Relaxed crystal structures

ZrGe3 (I4/mmm), relaxed in r2SCAN:
{"group": "I4/mmm", "cell": {"a": 3.767, "c": 21.853}, "sites": [["Zr", "4e", 0, 0, 0.1482], ["Ge", "2a", 0, 0, 0], ["Ge", "2b", 0, 0, 0.5], ["Ge", "4d", 0, 0.5, 0.25], ["Ge", "4e", 0, 0, 0.3836]]}

ZrGe3 (Cmcm), relaxed in r2SCAN:
{"group": "Cmcm", "cell": {"a": 3.698, "b": 22.379, "c": 3.822}, "sites": [["Zr", "4c", 0, 0.8473, 0.25], ["Ge", "4c", 0, 0.0356, 0.25], ["Ge", "4c", 0, 0.6095, 0.25], ["Ge", "4c", 0, 0.2486, 0.25]]}

ZrGe5 (Cmcm), no spin, relaxed in r2SCAN:
{"group": "Cmcm", "cell": {"a": 3.794, "b": 33.669, "c": 3.891}, "sites": [["Zr", "4c", 0, 0.6863, 0.25], ["Ge", "4c", 0, 0.0217, 0.25], ["Ge", "4c", 0, 0.5658, 0.25], ["Ge", "4c", 0, 0.3902, 0.25], ["Ge", "4c", 0, 0.8417, 0.25], ["Ge", "4c", 0, 0.2506, 0.25]]}

ZrGe3 (Pmma), relaxed in r2SCAN:
{"group": "Pmma", "cell": {"a": 3.819, "b": 3.866, "c": 31.075}, "sites": [["Zr", "2f", 0.25, 0.5, 0.9488], ["Zr", "2e", 0.25, 0, 0.1917], ["Zr", "2e", 0.25, 0, 0.7066], ["Ge", "2e", 0.25, 0, 0.0283], ["Ge", "2e", 0.25, 0, 0.8787], ["Ge", "2f", 0.25, 0.5, 0.1215], ["Ge", "2f", 0.25, 0.5, 0.7862], ["Ge", "2f", 0.25, 0.5, 0.2709], ["Ge", "2e", 0.25, 0, 0.3597], ["Ge", "2f", 0.25, 0.5, 0.6339], ["Ge", "2f", 0.25, 0.5, 0.4239], ["Ge", "2e", 0.25, 0, 0.4762]]}

ZrGe3 (Pm-3m), relaxed in r2SCAN:
{"group": "Pm-3m", "cell": {"a": 4.169}, "sites": [["Zr", "1a", 0, 0, 0], ["Ge", "3c", 0, 0.5, 0.5]]}

ZrGe3 (Pmma), relaxed in r2SCAN:
{"group": "Pmma", "cell": {"a": 3.805, "b": 3.853, "c": 105.484}, "sites": [["Zr", "2f", 0.25, 0.5, 0.9848], ["Zr", "2e", 0.25, 0, 0.0565], ["Zr", "2e", 0.25, 0, 0.9132], ["Zr", "2f", 0.25, 0.5, 0.1282], ["Zr", "2f", 0.25, 0.5, 0.8415], ["Zr", "2e", 0.25, 0, 0.1999], ["Zr", "2e", 0.25, 0, 0.7698], ["Zr", "2f", 0.25, 0.5, 0.2716], ["Zr", "2f", 0.25, 0.5, 0.6981], ["Zr", "2e", 0.25, 0, 0.3429], ["Ge", "2e", 0.25, 0, 0.0083], ["Ge", "2f", 0.25, 0.5, 0.9366], ["Ge", "2f", 0.25, 0.5, 0.08], ["Ge", "2e", 0.25, 0, 0.8649], ["Ge", "2e", 0.25, 0, 0.1517], ["Ge", "2f", 0.25, 0.5, 0.7933], ["Ge", "2f", 0.25, 0.5, 0.2234], ["Ge", "2e", 0.25, 0, 0.7214], ["Ge", "2e", 0.25, 0, 0.2953], ["Ge", "2f", 0.25, 0.5, 0.6479], ["Ge", "2f", 0.25, 0.5, 0.0359], ["Ge", "2e", 0.25, 0, 0.9642], ["Ge", "2e", 0.25, 0, 0.1076], ["Ge", "2f", 0.25, 0.5, 0.8925], ["Ge", "2f", 0.25, 0.5, 0.1793], ["Ge", "2e", 0.25, 0, 0.8208], ["Ge", "2e", 0.25, 0, 0.251], ["Ge", "2f", 0.25, 0.5, 0.7491], ["Ge", "2f", 0.25, 0.5, 0.3228], ["Ge", "2e", 0.25, 0, 0.6774], ["Ge", "2f", 0.25, 0.5, 0.3676], ["Ge", "2e", 0.25, 0, 0.3817], ["Ge", "2e", 0.25, 0, 0.6042], ["Ge", "2f", 0.25, 0.5, 0.5904], ["Ge", "2f", 0.25, 0.5, 0.4236], ["Ge", "2e", 0.25, 0, 0.4375], ["Ge", "2e", 0.25, 0, 0.5486], ["Ge", "2f", 0.25, 0.5, 0.5348], ["Ge", "2f", 0.25, 0.5, 0.4792], ["Ge", "2e", 0.25, 0, 0.493]]}

ZrGe3 (Pmma), relaxed in r2SCAN:
{"group": "Pmma", "cell": {"a": 3.7, "b": 3.984, "c": 11.623}, "sites": [["Zr", "2f", 0.25, 0.5, 0.8794], ["Ge", "2e", 0.25, 0, 0.0852], ["Ge", "2f", 0.25, 0.5, 0.3111], ["Ge", "2e", 0.25, 0, 0.4317]]}

ZrGe3 (Pmma), relaxed in r2SCAN:
{"group": "Pmma", "cell": {"a": 3.796, "b": 3.852, "c": 63.567}, "sites": [["Zr", "2e", 0.25, 0, 0.0251], ["Zr", "2e", 0.25, 0, 0.2632], ["Zr", "2e", 0.25, 0, 0.7871], ["Zr", "2f", 0.25, 0.5, 0.1442], ["Zr", "2f", 0.25, 0.5, 0.6687], ["Zr", "2f", 0.25, 0.5, 0.9061], ["Ge", "2e", 0.25, 0, 0.1052], ["Ge", "2e", 0.25, 0, 0.1785], ["Ge", "2e", 0.25, 0, 0.3467], ["Ge", "2e", 0.25, 0, 0.4422], ["Ge", "2e", 0.25, 0, 0.5346], ["Ge", "2e", 0.25, 0, 0.6277], ["Ge", "2e", 0.25, 0, 0.702], ["Ge", "2e", 0.25, 0, 0.8671], ["Ge", "2e", 0.25, 0, 0.9404], ["Ge", "2f", 0.25, 0.5, 0.0594], ["Ge", "2f", 0.25, 0.5, 0.2244], ["Ge", "2f", 0.25, 0.5, 0.2976], ["Ge", "2f", 0.25, 0.5, 0.4191], ["Ge", "2f", 0.25, 0.5, 0.5116], ["Ge", "2f", 0.25, 0.5, 0.6042], ["Ge", "2f", 0.25, 0.5, 0.7478], ["Ge", "2f", 0.25, 0.5, 0.8213], ["Ge", "2f", 0.25, 0.5, 0.9862]]}
